Relaxed crystal structures

Zr2HgZn2 (P4/mbm), relaxed in r2SCAN:
{"group": "P4/mbm", "cell": {"a": 6.75, "c": 4.11}, "sites": [["Zr", "4g", 0.1692, 0.6692, 0], ["Hg", "2b", 0, 0, 0.5], ["Zn", "4h", 0.3715, 0.8715, 0.5]]}

Zr3Zn (Pm-3m), relaxed in PBEsol:
{"group": "Pm-3m", "cell": {"a": 4.288}, "sites": [["Zn", "1a", 0, 0, 0], ["Zr", "3c", 0, 0.5, 0.5]]}

Zr4Zn3 (P6/mmm), relaxed in r2SCAN:
{"group": "P6/mmm", "cell": {"a": 5.299, "c": 5.426}, "sites": [["Zn", "3f", 0.5, 0, 0], ["Zr", "2e", 0, 0, 0.2555], ["Zr", "2d", "1/3", "2/3", 0.5]]}

Zr5Zn3 (Im-3m), relaxed in r2SCAN:
{"group": "Im-3m", "cell": {"a": 6.777}, "sites": [["Zr", "2a", 0, 0, 0], ["Zn", "6b", 0, 0.5, 0.5], ["Zr", "8c", 0.25, 0.25, 0.25]]}

Zr7Hg (Fm-3m), relaxed in r2SCAN:
{"group": "Fm-3m", "cell": {"a": 8.988}, "sites": [["Hg", "4a", 0, 0, 0], ["Zr", "4b", 0.5, 0.5, 0.5], ["Zr", "24d", 0, 0.25, 0.25]]}

Zr (Fm-3m), no spin, relaxed in r2SCAN:
{"group": "Fm-3m", "cell": {"a": 4.536}, "sites": [["Zr", "4a", 0, 0, 0]]}

ZrZn3 (Pm-3m), relaxed in PBEsol:
{"group": "Pm-3m", "cell": {"a": 4.004}, "sites": [["Zr", "1a", 0, 0, 0], ["Zn", "3c", 0, 0.5, 0.5]]}

ZrZn2 (P63/mmc), relaxed in r2SCAN:
{"group": "P6_3/mmc", "cell": {"a": 5.233, "c": 8.397}, "sites": [["Zr", "4f", "1/3", "2/3", 0.0663], ["Zn", "2a", 0, 0, 0], ["Zn", "6h", 0.8288, 0.6576, 0.25]]}

ZrZn3 (P63/mmc), relaxed in PBEsol:
{"group": "P6_3/mmc", "cell": {"a": 5.806, "c": 4.294}, "sites": [["Zr", "2c", "1/3", "2/3", 0.25], ["Zn", "6h", 0.8432, 0.6864, 0.25]]}

Zr5Zn2 (I4/mmm), relaxed in r2SCAN:
{"group": "I4/mmm", "cell": {"a": 3.277, "c": 27.097}, "sites": [["Zr", "2a", 0, 0, 0], ["Zr", "4e", 0, 0, 0.4196], ["Zr", "4e", 0, 0, 0.2892], ["Zn", "4e", 0, 0, 0.1448]]}

Zr3Zn (P4/mmm), relaxed in r2SCAN:
{"group": "P4/mmm", "cell": {"a": 3.254, "c": 7.952}, "sites": [["Zn", "1a", 0, 0, 0], ["Zr", "2h", 0.5, 0.5, 0.2243], ["Zr", "1b", 0, 0, 0.5]]}

Zr3Zn (P4/mmm), relaxed in PBEsol:
{"group": "P4/mmm", "cell": {"a": 3.204, "c": 7.891}, "sites": [["Zn", "1a", 0, 0, 0], ["Zr", "2h", 0.5, 0.5, 0.2254], ["Zr", "1b", 0, 0, 0.5]]}

Zr4Zn (I4/mmm), relaxed in r2SCAN:
{"group": "I4/mmm", "cell": {"a": 3.257, "c": 20.243}, "sites": [["Zn", "2a", 0, 0, 0], ["Zr", "4e", 0, 0, 0.4128], ["Zr", "4e", 0, 0, 0.195]]}

Zr3Zn (P4/nmm), relaxed in r2SCAN:
{"group": "P4/nmm", "origin": 2, "cell": {"a": 3.268, "c": 15.789}, "sites": [["Zr", "2c", 0.25, 0.25, 0.0677], ["Zr", "2c", 0.25, 0.25, 0.292], ["Zr", "2c", 0.25, 0.25, 0.57], ["Zn", "2c", 0.25, 0.25, 0.8192]]}
